Relaxed structures: amorphous SiO2/HfO2 with an oxide layer of 75% Ba and 25% Pr

Each slab has the added oxide between SiO2 below and HfO2 above. Learned potentials melted, quenched and relaxed it. DFT then relaxed only its middle, for up to 12 steps.

A slab (Ba6Hf24O105Pr2Si24), relaxed in r2SCAN:
161
Lattice="10.5 0 0 0 10.5 0 0 0 30" pbc="T T F"
O 6.786 10.088 5.426
O 9.535 0.22 5.631
O 4.285 0.281 5.619
O 1.712 0.873 5.554
O 4.627 8.132 5.685
O 4.343 5.45 5.932
O 7.779 2.079 5.985
O 3.583 2.873 5.978
O 2.183 6.984 6
Si 5.308 9.598 6.036
Si 8.001 0.454 6.163
Si 3.167 1.306 6.186
O 9.868 6.897 6.31
Si 0.483 0.132 6.365
Si 3.774 6.914 6.396
O 8.024 4.979 6.577
O 0.832 9.074 6.639
Si 4.42 4.039 6.76
Si 0.841 7.464 6.788
Si 7.532 3.424 6.909
O 5.934 3.531 6.967
Si 8.569 6.41 7.199
O 7.524 7.674 7.441
O 5.565 9.463 7.633
O 7.997 10.326 7.693
O 0.487 0.898 7.812
O 3.092 1.121 7.792
O 3.866 6.94 8.041
Si 7.041 9.083 8.195
O 8.294 2.97 8.26
O 3.903 4.361 8.274
O 1.005 6.893 8.312
O 9.058 6.115 8.71
Si 1.804 0.98 8.757
O 0.058 4.133 8.889
Si 3.947 5.738 9.148
Si 0.079 5.768 9.134
Si 9.266 3.294 9.503
O 2.039 10.055 9.497
O 1.921 2.189 9.816
O 6.945 9.086 9.813
O 5.266 5.83 10.089
O 2.713 5.872 10.116
O 9.717 1.902 10.196
O 8.486 4.112 10.68
O 0.205 5.793 10.756
Si 1.586 9.396 10.895
O 1.429 7.851 11.029
Si 6.44 9.956 11.091
O 6.928 1.023 11.237
O 0.075 10.089 11.157
Si 2.224 2.567 11.363
Si 1.738 5.825 11.391
O 4.858 9.935 11.373
Si 10.214 1.137 11.526
O 2.132 4.128 11.707
Si 5.598 5.729 11.677
O 3.567 1.813 11.903
O 7.184 6.324 11.862
Si 7.768 4.709 11.989
O 6.181 4.199 12.062
O 2.429 9.957 12.149
O 0.954 1.937 12.201
Si 3.827 0.222 12.422
O 7.357 9.52 12.425
Ba 9.761 7.886 12.555
Si 7.579 0.697 12.745
O 9.148 1.07 12.709
O 4.511 6.249 12.697
O 1.64 6.217 12.937
O 8.598 4.742 13.343
O 4.182 0.212 13.951
O 6.951 1.228 14.055
Ba 0.599 4.015 14.335
Hf 3.166 6.599 14.377
Ba 4.911 2.866 14.462
Pr 7.368 6.53 14.737
O 8.773 8.309 15.019
O 2.977 4.928 15.209
O 1.573 7.669 15.157
O 4.837 7.216 15.35
O 10.161 2.146 15.793
O 9.549 5.884 15.892
O 6.415 5.079 16.065
Hf 10.399 7.76 16.221
O 0.104 9.935 16.202
Ba 7.156 10.204 16.202
Ba 2.895 9.942 16.27
O 3.737 1.867 16.478
O 6.421 2.292 16.53
Pr 8.3 3.59 16.711
Si 10.376 0.92 16.832
Hf 5.068 6.23 17.203
O 6.471 7.594 17.594
O 8.972 0.926 17.709
O 1.177 1.156 17.8
O 3.455 7.348 17.756
Hf 4.99 2.249 17.868
O 0.721 7.725 18.063
O 4.556 4.284 18.184
O 9.858 3.672 18.426
Ba 1.743 4.517 18.613
O 6.455 0.723 18.673
O 7.18 4.229 18.734
O 3.727 0.623 18.943
O 8.696 8.147 18.948
O 5.132 6.388 19.516
Hf 1.742 0.695 19.646
Hf 6.825 7.781 19.569
Hf 8.564 0.651 19.688
Hf 3.454 7.683 19.718
Hf 10.406 7.903 19.83
Hf 8.892 4.426 19.91
O 5.09 8.928 19.91
O 10.347 10.241 19.853
Hf 5.663 4.462 19.992
O 10.179 5.95 20.028
O 5.204 2.531 20.104
Hf 5.284 0.414 20.234
O 2.232 9.261 20.339
O 2 2.446 20.399
O 8.128 2.46 20.438
O 2.415 6.185 20.41
O 7.418 5.948 20.46
O 7.376 9.697 20.467
O 3.764 0.749 22.029
O 9.014 0.747 22.027
O 9.015 4.248 22.026
O 3.764 4.252 22.03
O 9.014 7.747 22.027
O 3.765 7.751 22.029
O 1.236 0.75 22.225
O 6.485 0.748 22.222
O 1.236 4.248 22.225
O 6.487 4.247 22.224
O 1.236 7.75 22.224
O 6.485 7.747 22.222
Hf 2.349 2.499 22.513
Hf 7.599 2.498 22.509
Hf 2.349 6.001 22.513
Hf 7.6 5.998 22.509
Hf 2.35 9.5 22.512
Hf 7.599 9.498 22.51
Hf 5.013 0.747 23.614
Hf 10.263 0.747 23.613
Hf 5.014 4.248 23.614
Hf 10.262 4.247 23.613
Hf 5.012 7.747 23.613
Hf 10.261 7.747 23.612
O 0.907 2.497 24.037
O 3.715 2.501 23.987
O 6.157 2.498 24.035
O 8.964 2.501 23.984
O 0.906 5.998 24.035
O 3.715 6.004 23.989
O 6.157 5.997 24.035
O 8.965 5.999 23.985
O 0.907 9.498 24.037
O 3.716 9.501 23.988
O 6.158 9.497 24.033
O 8.965 9.498 23.985

A slab (Ba6Hf24O105Pr2Si24), relaxed in r2SCAN:
161
Lattice="10.5 0 0 0 10.5 0 0 0 30" pbc="T T F"
O 10.209 9.089 5.486
O 7.659 10.104 5.476
O 9.969 1.146 5.573
O 5.818 1.536 5.591
O 5.078 9.391 5.551
O 4.571 6.675 5.667
O 2.568 8.235 5.686
O 1.618 2.688 5.836
O 4.926 4.071 6.037
Si 9.177 10.267 6.006
Si 6.171 0 6.052
O 2.42 5.132 6.077
Si 4.148 8.184 6.14
O 7.561 3.459 6.225
Si 1.2 8.951 6.2
O 1.77 10.483 6.212
Si 0.911 1.338 6.342
Si 6.017 2.934 6.43
Si 4.015 5.354 6.455
Si 1.333 4.062 6.671
O 10.188 4.301 6.678
Si 8.727 3.839 7.315
O 0.701 8.116 7.504
O 9.097 10.41 7.646
O 6.209 0.022 7.682
O 4.386 8.223 7.763
O 0.667 1.459 7.942
O 5.759 2.565 8.001
O 4.184 5.686 8.064
O 1.819 3.884 8.192
O 8.077 5.046 8.176
O 8.884 2.545 8.288
Si 9.695 1.157 8.532
Si 5.887 1.155 8.792
Si 4.749 7.035 8.823
O 6.361 6.863 9.033
Si 0.97 7.788 9.039
O 1.581 6.331 9.149
O 9.098 7.235 9.082
Si 7.9 6.189 9.264
Si 1.771 4.77 9.54
O 7.204 1.329 9.771
O 4.778 0.581 9.886
O 9.92 0.92 10.107
O 3.882 7.41 10.12
O 0.762 8.873 10.092
O 0.454 4.364 10.389
O 3.062 4.57 10.521
Ba 8.543 9.077 10.518
O 7.85 5.476 10.701
Si 7.148 1.605 11.379
Si 4.864 0.095 11.483
Si 10.076 1.24 11.723
Si 3.532 7.738 11.695
O 6.142 2.781 11.789
O 6.467 0.185 11.884
O 4.447 9.104 11.874
Si 0.367 4.129 11.995
O 8.566 1.782 12.073
Si 3.219 4.907 12.117
O 0.533 2.491 12.166
O 8.965 7.26 12.205
Si 8.276 5.775 12.264
O 2.113 7.984 12.316
O 3.998 6.297 12.393
O 4.168 1.212 12.458
O 10.409 10.406 12.472
O 9.528 4.7 12.617
O 1.68 4.827 12.695
Si 5.065 2.544 12.996
O 3.992 3.766 12.965
O 7.041 5.4 13.167
Pr 0.125 8.317 13.466
O 5.612 2.312 14.461
Ba 2.17 1.96 14.624
O 8.768 6.811 14.825
O 8.856 9.444 14.864
Ba 6.305 5.458 15.391
Si 8.073 8.122 15.418
O 0.532 3.594 15.468
O 6.469 8.164 15.498
O 0.299 0.776 15.681
O 0.853 8.329 15.828
Pr 9.247 2.501 16.023
Ba 5.854 0.143 16.052
Ba 10.499 5.845 16.39
Hf 10.181 9.742 16.62
O 3.344 0.669 16.651
O 8.293 4.47 16.921
O 8.645 8.154 17
O 8.453 0.473 17.176
Ba 2.858 7.922 17.991
O 1.02 10.05 18.319
Hf 2.652 0.993 18.403
O 4.164 5.603 18.388
O 9.316 2.556 18.57
O 1.511 2.74 18.573
O 1.489 5.762 18.626
O 6.752 6.083 18.611
O 6.545 9.565 18.628
O 6.836 2.597 18.738
Hf 7.82 7.846 18.814
O 4.026 2.479 18.944
Hf 8.104 4.368 18.894
Hf 8.053 0.848 19.078
Hf 2.886 4.26 19.135
O 9.272 6.423 19.062
O 9.076 9.311 19.425
O 3.82 10.213 19.363
Hf 5.34 6.049 20.103
O 4.293 7.734 20.143
Hf 0.174 2.614 20.153
Hf 0.323 6.006 20.217
Hf 5.521 2.731 20.252
Hf 5.364 9.433 20.264
Hf 0.306 9.795 20.257
O 9.562 4.321 20.36
O 9.484 0.968 20.517
O 1.55 0.925 20.646
O 4.238 4.38 20.642
O 6.777 4.364 20.636
O 1.125 7.913 20.583
O 6.491 0.848 20.659
O 1.558 4.311 20.74
O 6.817 7.821 20.686
O 0.314 2.612 22.353
O 5.565 2.614 22.357
O 0.319 6.115 22.356
O 5.568 6.112 22.356
O 0.317 9.617 22.356
O 5.568 9.615 22.358
O 2.843 2.614 22.555
O 8.093 2.613 22.552
O 2.846 6.112 22.554
O 8.096 6.113 22.551
O 2.845 9.614 22.554
O 8.094 9.613 22.56
Hf 1.732 0.862 22.839
Hf 6.982 0.863 22.842
Hf 1.732 4.363 22.84
Hf 6.981 4.363 22.84
Hf 1.734 7.863 22.84
Hf 6.983 7.863 22.841
Hf 4.317 2.613 23.944
Hf 9.569 2.612 23.94
Hf 4.32 6.111 23.943
Hf 9.568 6.112 23.941
Hf 4.319 9.613 23.942
Hf 9.572 9.612 23.944
O 0.367 0.864 24.313
O 5.615 0.865 24.315
O 0.364 4.363 24.311
O 5.615 4.362 24.313
O 0.366 7.864 24.312
O 5.616 7.861 24.314
O 3.174 0.863 24.366
O 8.426 0.865 24.368
O 3.173 4.364 24.369
O 8.424 4.363 24.364
O 3.175 7.864 24.365
O 8.425 7.86 24.367

A slab (Ba6Hf24O105Pr2Si24), relaxed in r2SCAN:
161
Lattice="10.5 0 0 0 10.5 0 0 0 30" pbc="T T F"
O 7.376 3.233 5.182
O 6.539 0.26 5.59
Si 7.037 1.801 5.967
O 9.09 5.178 6.082
O 6.461 5.6 6.136
Si 7.638 4.477 6.223
O 8.537 1.467 6.495
O 4.227 7.091 6.596
O 10.352 9.984 6.552
O 5.668 2.308 6.707
O 6.605 8.215 6.655
O 0.634 2.072 6.776
O 10.481 7.232 6.811
Si 6.073 9.755 6.807
O 4.453 9.65 6.944
Si 5.798 6.813 6.965
Si 9.944 0.983 7.082
O 2.06 8.692 7.077
O 3.15 3.108 7.172
O 0.946 4.693 7.184
Si 10.15 5.696 7.208
Si 0.469 8.68 7.328
Si 3.575 8.362 7.414
Si 1.544 3.213 7.513
O 7.687 3.846 7.721
Si 4.573 2.698 7.833
O 6.627 10.364 8.223
O 5.784 6.479 8.573
O 9.738 0.863 8.682
O 5.279 3.87 8.748
O 9.519 5.755 8.701
O 4.537 1.378 8.789
O 0.088 8.867 8.91
O 3.736 7.984 9.003
O 1.504 2.949 9.101
Si 6.876 3.673 9.106
Si 5.978 0.838 9.354
O 6.973 2.137 9.634
Si 10.24 10.234 9.716
Si 4.844 7.05 9.795
O 7.478 4.774 10.141
Si 8.877 5.684 10.168
O 1.032 0.511 10.4
Si 1.498 2.104 10.481
O 4.07 5.906 10.647
O 5.731 0.127 10.748
O 8.8 7.192 10.663
O 5.827 7.874 10.759
O 9.209 9.836 10.869
O 2.963 2.003 11.13
O 9.707 4.849 11.25
O 1.847 4.853 11.529
O 0.473 2.697 11.63
Si 9.179 8.39 11.724
Si 3.354 5.322 11.994
Si 0.447 4.3 12.108
Si 6.269 7.908 12.348
Si 5.841 0.235 12.358
O 0.121 8.359 12.417
O 4.12 3.911 12.469
Si 3.518 2.376 12.637
O 7.811 8.435 12.581
O 7.309 0.78 12.73
O 4.797 1.381 12.899
O 5.436 9.258 12.931
Ba 6.937 3.723 13.026
O 6.021 6.513 13.01
Pr 0.816 0.173 13.075
O 3.191 6.294 13.232
O 2.36 2.159 13.698
O 0.175 4.668 13.656
Si 8.067 0.679 14.247
O 2.244 9.625 14.334
O 9.469 10.34 14.27
O 8.482 2.214 14.503
Pr 1.647 7.481 14.457
O 8.105 5.113 14.661
Si 9.652 5.4 14.897
O 9.997 6.971 14.958
O 6.993 10.421 15.166
Ba 5.039 5.936 15.281
O 5.498 3.49 15.527
Ba 4.54 10.019 15.78
Ba 1.348 2.914 16.058
O 10.186 4.695 16.234
Ba 8.414 8.609 16.351
O 2.845 7.118 16.476
Ba 7.991 3.328 16.699
O 3.269 1.44 17.078
O 3.211 4.416 17.097
O 6.383 7.035 17.107
Hf 4.675 2.98 17.216
O 6.196 1.571 17.332
Hf 2.789 6.14 18.178
O 5.523 4.455 18.499
O 1.391 10.032 18.636
O 8.574 7.462 18.679
O 7.981 10.123 18.714
O 1.137 4.851 18.758
Hf 6.663 6.264 18.841
O 4.79 9.909 18.759
O 8.341 4.958 18.857
Hf 2.987 0.613 18.957
O 1.338 7.351 19.019
Hf 6.399 0.76 19.107
O 4.549 2.062 19.345
Hf 10.093 6.235 19.295
O 4.309 7 19.28
O 9.924 2.675 19.758
O 2.083 1.928 20.042
O 6.882 2.376 20.205
Hf 1.171 3.573 20.334
O 6.628 7.64 20.333
Hf 8.335 8.889 20.279
Hf 1.06 8.993 20.301
Hf 8.38 3.635 20.413
Hf 4.953 3.723 20.374
Hf 4.864 8.644 20.363
O 3.135 4.592 20.717
O 9.996 7.632 20.709
O 3.033 9.747 20.757
O 9.983 10.123 20.849
O 6.539 4.925 20.874
O 10.05 4.969 20.914
O 6.447 10.067 20.874
O 1.292 3.649 22.502
O 4.786 3.649 22.5
O 8.289 3.654 22.496
O 1.286 8.9 22.498
O 4.795 8.901 22.497
O 8.285 8.902 22.499
O 1.288 0.925 22.698
O 4.791 0.925 22.692
O 8.289 0.93 22.683
O 1.291 6.174 22.694
O 4.789 6.177 22.69
O 8.288 6.177 22.691
Hf 3.04 5.06 22.986
Hf 6.538 5.061 22.981
Hf 10.039 5.063 22.982
Hf 3.038 10.312 22.982
Hf 6.541 10.309 22.981
Hf 10.036 10.312 22.982
Hf 1.289 2.398 24.086
Hf 4.791 2.394 24.083
Hf 8.289 2.396 24.078
Hf 1.289 7.646 24.082
Hf 4.79 7.646 24.081
Hf 8.288 7.646 24.083
O 3.041 1.247 24.509
O 6.543 1.245 24.506
O 10.034 1.248 24.509
O 3.038 3.688 24.46
O 6.537 3.687 24.452
O 10.037 3.69 24.453
O 3.041 6.498 24.509
O 6.537 6.496 24.508
O 10.039 6.498 24.508
O 3.039 8.939 24.45
O 6.538 8.938 24.457
O 10.034 8.939 24.454

A slab (Ba6Hf24O105Pr2Si24), relaxed in r2SCAN:
161
Lattice="10.5 0 0 0 10.5 0 0 0 30" pbc="T T F"
O 6.931 1.698 5.341
O 6.355 4.455 5.571
O 7.755 9.486 5.565
O 8.863 3.273 5.69
O 6.727 7.056 5.84
O 9.401 7.14 5.928
Si 7.271 3.165 5.985
Si 6.895 0.259 6.143
O 5.298 10.439 6.145
O 0.881 2.665 6.178
Si 8.002 7.991 6.227
O 4.234 6.1 6.255
Si 5.842 5.8 6.386
O 1.516 6.285 6.394
O 3.029 1.208 6.763
Si 10.006 3.238 6.827
O 3.01 3.944 6.785
Si 10.464 6.344 6.934
Si 2.876 5.554 6.979
Si 2.219 2.569 7.097
Si 4.367 0.51 7.348
O 10.113 4.796 7.273
O 7.133 3.147 7.598
O 7.339 0.576 7.701
O 8.03 8.326 7.812
O 6.109 5.636 7.973
O 9.803 2.257 8.146
O 5.075 1.674 8.251
O 4.183 9.731 8.31
O 10.271 7.116 8.358
Si 6.678 1.872 8.468
O 2.779 5.827 8.579
O 1.797 2.549 8.677
Si 8.895 7.682 9.016
Si 0.342 2.321 9.413
Si 6.457 5.811 9.511
O 7.834 6.628 9.716
Si 3.446 6.543 9.88
O 3.149 8.108 9.918
Si 3.891 9.547 9.934
O 7.088 1.878 9.981
O 9.306 8.748 10.122
O 5.074 6.387 10.153
O 0.434 1.012 10.338
O 2.876 0.211 10.416
O 10.233 3.45 10.448
O 6.732 4.462 10.373
O 5.095 9.572 11.017
Si 6.782 3.008 11.061
O 2.678 5.847 11.088
Si 1.525 0.253 11.289
Si 9.9 8.891 11.633
O 1.013 9.25 11.552
O 5.403 2.771 11.833
Si 9.563 3.487 11.927
O 8.059 2.87 12.038
O 2.106 3.511 12.154
O 9.936 7.412 12.279
O 9.299 4.999 12.402
Si 2.487 5.055 12.451
O 9.185 9.962 12.504
O 1.707 0.987 12.736
Si 5.273 9.52 12.701
O 5.917 0.56 13.147
O 10.347 2.676 13.088
Ba 6.398 6.003 13.124
O 6.335 8.393 13.072
O 1.226 5.758 13.232
Si 10.115 6.141 13.236
Si 5.345 2.083 13.329
Si 1.499 2.503 13.292
O 3.819 5.128 13.351
O 3.893 9.384 13.506
O 3.909 2.09 14.01
Ba 8.387 0.873 14.18
O 6.197 3.15 14.256
Ba 2.023 8.066 14.511
O 9.589 6.363 14.706
O 1.785 3.034 14.787
Hf 3.792 3.924 15.088
O 5.503 5.262 15.711
O 2.792 5.375 15.942
Ba 4.089 0.072 16.198
O 6.796 1.577 16.227
Hf 6.633 3.527 16.396
O 8.892 10.152 16.466
O 1.178 9.319 16.606
Ba 8.124 7.39 16.66
O 3.538 8.039 16.72
O 4.414 3.114 16.875
O 6.275 9.236 16.89
O 8.486 3.961 16.985
Ba 0.769 4.251 17.123
Hf 4.238 6.335 17.099
Hf 0.094 0.192 17.422
Hf 7.227 0.192 17.624
O 1.567 1.5 17.856
O 5.884 6.522 18.274
O 9.102 1.455 18.427
O 6.483 3.426 18.422
O 9.946 6.974 18.373
O 5.381 0.925 18.483
O 2.81 6.018 18.548
Pr 1.687 8.133 18.683
Hf 4.678 2.808 18.96
Hf 8.443 3.349 19.097
O 0.073 9.868 19.206
O 2.643 3.387 19.407
O 10.148 4.347 19.436
O 2.966 9.965 19.456
O 7.54 10.003 19.588
Hf 2.164 1.295 19.805
O 7.763 4.903 20.125
Hf 9.53 6.153 20.112
O 4.766 4.496 20.199
Hf 6.137 6.087 20.186
Hf 9.173 0.453 20.286
Pr 5.194 9.982 20.312
Hf 2.903 5.244 20.35
O 4.135 1.668 20.637
O 0.495 1.65 20.726
O 7.974 2.053 20.677
O 0.912 6.815 20.676
O 4.249 7.031 20.701
O 7.737 7.286 20.712
O 2.481 0.582 22.35
O 5.984 0.583 22.349
O 9.479 0.577 22.347
O 2.476 5.831 22.348
O 5.982 5.833 22.345
O 9.485 5.826 22.346
O 2.482 3.107 22.538
O 5.981 3.109 22.536
O 9.481 3.102 22.542
O 2.482 8.357 22.539
O 5.981 8.359 22.537
O 9.483 8.354 22.538
Hf 0.732 1.989 22.83
Hf 4.231 1.992 22.831
Hf 7.73 1.989 22.832
Hf 0.731 7.237 22.832
Hf 4.23 7.243 22.828
Hf 7.73 7.241 22.826
Hf 2.481 4.575 23.929
Hf 5.981 4.576 23.927
Hf 9.481 4.574 23.93
Hf 2.482 9.824 23.931
Hf 5.982 9.825 23.93
Hf 9.481 9.823 23.93
O 0.729 0.614 24.302
O 4.232 0.617 24.301
O 7.732 0.616 24.306
O 0.729 5.865 24.306
O 4.23 5.867 24.298
O 7.731 5.868 24.298
O 0.733 3.424 24.356
O 4.232 3.426 24.356
O 7.728 3.426 24.356
O 0.732 8.673 24.358
O 4.232 8.675 24.358
O 7.73 8.675 24.353

A slab (Ba6Hf24O105Pr2Si24), relaxed in r2SCAN:
161
Lattice="10.5 0 0 0 10.5 0 0 0 30" pbc="T T F"
O 0.493 5.216 5.363
O 2.573 7.153 5.551
O 10.473 7.84 5.806
O 10.097 2.412 5.966
Si 1.056 6.641 5.988
O 5.292 7.533 6.07
O 3.752 9.564 6.103
O 7.954 8.522 6.216
Si 0.107 3.94 6.355
O 7.368 5.939 6.43
Si 3.743 7.962 6.403
O 5.491 1.182 6.569
Si 6.806 7.455 6.686
O 10.063 10.273 6.693
O 2.925 1.389 6.842
Si 9.496 8.738 6.758
Si 4.159 0.345 6.995
O 8.011 1.134 7.103
Si 9.605 1.288 7.075
O 1.523 3.655 7.059
O 6.892 3.44 7.223
O 9.396 4.462 7.292
Si 6.64 1.864 7.5
Si 7.82 4.749 7.456
O 1.114 6.364 7.58
Si 2.595 2.684 7.732
O 3.295 7.754 7.967
O 3.906 3.559 8.051
O 6.683 7.696 8.298
O 9.544 8.254 8.319
O 5.128 5.672 8.519
O 4.412 10.347 8.531
O 10.08 1.79 8.569
Si 2.109 6.927 8.712
O 7.615 5.301 8.974
O 6.284 1.548 9.066
O 2.072 2.208 9.168
Si 4.027 4.717 9.172
Si 6.416 6.373 9.182
O 1.045 10.09 9.248
Si 0.824 1.158 9.485
O 2.683 5.564 9.47
Si 10.291 8.986 9.655
Si 5.284 0.419 9.78
O 1.212 7.699 9.774
O 9.126 10.345 9.875
Ba 0.051 4.188 10.349
O 4.671 3.998 10.482
O 5.909 9.65 10.571
O 4.269 1.286 10.7
O 6.247 6.862 10.716
Si 9.145 1.013 11.047
O 0.292 1.504 10.971
O 8.373 2.424 11.03
O 9.956 8.449 11.177
Si 4.172 2.709 11.491
Si 6.078 8.358 11.626
O 2.62 3.085 11.764
Pr 6.943 4.225 11.951
O 9.179 5.353 12.042
O 7.544 8.503 12.317
O 8.996 0.195 12.436
Si 9.077 9.04 12.46
O 5.29 2.743 12.612
O 4.88 8.203 12.647
Ba 1.769 7.463 12.796
O 0.472 3.809 13.117
Si 2.17 3.76 13.261
O 2.712 5.252 13.26
Si 9.873 5.019 13.489
O 10.016 8.654 13.68
O 6.126 5.064 13.87
O 2.647 2.684 14.309
O 8.564 4.306 14.303
O 0.081 6.107 14.438
Ba 1.235 0.294 14.763
Si 7.339 5.339 14.903
O 7.804 6.849 14.875
Ba 5.27 7.618 15.195
O 9.132 10.445 15.633
Ba 4.728 3.109 15.687
Pr 9.684 7.861 15.932
Ba 9.453 2.751 16.195
O 1.421 8.685 16.232
O 6.792 4.915 16.347
Si 7.766 0.019 16.448
O 6.96 1.44 16.381
O 6.918 9.132 16.384
O 1.196 1.826 16.515
O 2.847 0.016 18.088
O 8.134 0.01 18.089
O 2.805 3.598 18.135
O 0.243 6.927 18.095
O 2.805 6.87 18.127
O 5.546 7.038 18.113
O 8.087 7.027 18.07
O 5.524 3.408 18.215
O 8.043 3.45 18.24
O 0.244 3.635 18.273
Hf 1.656 8.759 18.27
O 0.319 10.423 18.286
Hf 1.604 1.712 18.41
O 5.622 10.49 18.398
Hf 6.89 5.244 18.454
Hf 6.801 1.766 18.628
Hf 1.635 5.247 18.649
Hf 6.803 8.689 18.558
Hf 4.17 3.493 19.748
Hf 4.187 6.983 19.705
Hf 9.479 7.02 19.714
Hf 4.138 10.486 19.742
Hf 9.435 3.493 19.789
O 3.086 8.719 19.842
Hf 9.522 10.466 19.774
O 3.094 1.758 19.923
O 8.328 5.28 19.915
O 8.307 8.761 19.931
O 8.317 1.683 19.984
O 3.051 5.244 20.092
O 5.605 5.256 20.098
O 0.362 8.668 20.145
O 0.338 1.756 20.156
O 5.583 1.802 20.241
O 0.349 5.302 20.228
O 5.586 8.645 20.204
O 4.451 3.496 21.873
O 9.703 3.49 21.863
O 4.451 6.992 21.873
O 9.7 6.99 21.864
O 4.451 10.492 21.871
O 9.702 10.489 21.867
O 1.732 3.487 22.067
O 6.981 3.488 22.058
O 1.731 6.99 22.069
O 6.978 6.986 22.065
O 1.731 10.489 22.07
O 6.981 10.488 22.057
Hf 5.866 1.738 22.348
Hf 0.619 5.238 22.349
Hf 0.619 1.738 22.352
Hf 5.864 5.236 22.356
Hf 0.618 8.738 22.352
Hf 5.866 8.738 22.351
Hf 8.454 3.486 23.448
Hf 8.455 6.985 23.45
Hf 8.452 10.486 23.449
Hf 3.204 3.488 23.459
Hf 3.204 6.989 23.46
Hf 3.205 10.488 23.458
O 4.501 1.742 23.825
O 9.749 1.741 23.823
O 4.501 5.239 23.835
O 9.75 5.236 23.82
O 4.503 8.741 23.829
O 9.751 8.735 23.823
O 2.059 1.739 23.884
O 7.308 1.736 23.872
O 2.058 5.239 23.879
O 7.309 5.234 23.878
O 2.06 8.739 23.883
O 7.309 8.739 23.872

A slab (Ba6Hf24O105Pr2Si24), relaxed in r2SCAN:
161
Lattice="10.5 0 0 0 10.5 0 0 0 30" pbc="T T F"
O 1.267 0.123 5.464
O 2.345 2.781 5.636
O 0.49 7.967 5.568
O 6.557 0.323 5.658
O 9.202 10.196 5.705
O 3.813 0.568 5.776
O 9.549 5.747 5.956
Si 0.176 9.542 6.036
Si 2.338 1.19 6.093
O 1.743 5.409 6.121
O 5.148 8.707 6.065
O 7.135 4.186 6.282
O 4.388 4.452 6.349
Si 5.132 10.328 6.321
Si 0.481 6.482 6.354
O 7.004 6.656 6.377
Si 2.765 4.144 6.491
Si 7.849 10.387 6.589
Si 8.097 5.47 6.657
Si 6.256 7.944 6.996
Si 5.749 4.013 7.172
O 7.51 8.94 7.26
O 0.181 9.492 7.65
O 1.971 1.234 7.677
O 5.652 2.505 7.726
O 5.297 0.058 7.947
O 7.8 0.941 7.85
O 0.517 6.892 7.928
O 2.685 3.723 8.061
O 8.501 5.274 8.233
O 5.387 7.601 8.326
Si 6.307 1.23 8.498
O 5.978 4.854 8.563
Si 0.326 8.301 8.718
Si 2.272 2.344 8.806
Si 7.361 5.17 9.404
O 1.682 8.543 9.572
O 9.575 8.155 9.723
O 1.045 3.182 9.783
O 3.219 1.673 9.932
Si 5.695 7.407 9.868
O 7.122 6.649 10.037
O 6.442 0.957 10.086
O 4.628 6.38 10.464
O 5.575 8.886 10.459
O 7.761 4.107 10.558
O 10.35 5.849 10.694
Si 0.913 4.534 10.77
O 2.347 5.279 10.832
Si 9.807 7.351 11.143
Si 5.974 10.287 11.144
Si 1.825 8.748 11.169
Si 3.201 1.054 11.47
Si 3.415 6.273 11.483
O 2.111 10.305 11.451
O 4.658 0.431 11.833
O 2.944 7.79 11.786
O 0.434 8.314 11.868
O 8.541 7.527 12.098
O 0.536 3.929 12.225
Si 7.68 3.877 12.211
O 7.072 9.783 12.222
O 2.703 2.01 12.614
O 6.252 4.559 12.632
Ba 0.051 1.326 12.735
O 7.9 2.38 12.701
O 3.963 5.727 12.901
O 8.759 4.852 12.993
Si 7.456 8.349 12.994
O 6.188 7.264 13.137
Si 5.526 5.768 13.445
Si 10.3 4.644 13.538
O 0.374 6.003 14.063
O 7.974 8.853 14.402
O 10.366 3.486 14.635
Ba 4.161 2.2 14.771
O 5.413 5.399 14.979
O 10.486 0.581 15.087
Pr 7.799 0.906 15.142
O 5.616 0.518 15.307
Ba 2.53 5.377 15.392
Ba 7.906 4.97 15.714
Ba 10.162 8.519 16.023
Ba 5.973 8.519 16.346
Pr 0.27 2.183 16.575
O 8.404 2.802 16.737
O 2.602 3.106 16.692
O 3.349 6.907 16.907
O 8.28 6.978 16.863
O 8.216 10.118 16.902
O 9.665 4.921 18.471
O 1.664 1.395 18.595
O 4.21 1.402 18.617
O 9.591 1.472 18.599
O 7.071 4.959 18.586
O 9.564 8.516 18.643
O 1.737 8.678 18.649
O 4.304 8.774 18.598
Hf 2.919 3.09 18.709
O 2.082 5.066 18.682
O 7.007 8.479 18.742
O 7.033 1.5 18.761
Hf 8.386 6.758 18.829
Hf 2.993 7.023 18.758
Hf 8.338 3.201 18.864
Hf 8.309 10.238 18.913
Hf 3.089 10.299 19.157
O 4.597 3.537 19.789
O 4.649 6.642 19.91
Hf 5.647 1.555 20.148
Hf 0.504 5.007 20.094
Hf 0.359 1.492 20.228
Hf 5.881 5.044 20.212
Hf 0.391 8.499 20.204
Hf 5.668 8.53 20.191
O 9.831 6.691 20.338
O 9.784 3.268 20.369
O 1.833 3.183 20.538
O 9.759 10.255 20.452
O 7.04 3.257 20.642
O 1.819 6.834 20.61
O 7.081 6.767 20.646
O 6.991 10.227 20.614
O 4.501 10.312 20.586
O 1.785 10.293 20.697
O 0.655 1.513 22.305
O 5.901 1.519 22.31
O 0.647 5.017 22.309
O 5.899 5.013 22.295
O 0.648 8.508 22.311
O 5.901 8.509 22.304
O 3.179 1.512 22.504
O 8.428 1.516 22.498
O 3.173 5.013 22.497
O 8.426 5.016 22.508
O 3.176 8.511 22.498
O 8.427 8.517 22.511
Hf 2.063 3.262 22.788
Hf 7.312 3.266 22.789
Hf 2.058 6.763 22.792
Hf 7.314 6.765 22.789
Hf 2.064 10.262 22.79
Hf 7.315 10.266 22.794
Hf 4.647 1.513 23.893
Hf 9.899 1.515 23.887
Hf 4.649 5.012 23.88
Hf 9.897 5.014 23.896
Hf 4.647 8.51 23.886
Hf 9.899 8.514 23.898
O 0.692 3.266 24.261
O 3.501 3.264 24.314
O 5.941 3.269 24.261
O 8.75 3.263 24.318
O 0.691 6.765 24.27
O 3.5 6.762 24.313
O 5.94 6.759 24.257
O 8.749 6.766 24.323
O 0.692 10.264 24.261
O 3.501 10.261 24.317
O 5.941 10.262 24.262
O 8.752 10.271 24.322
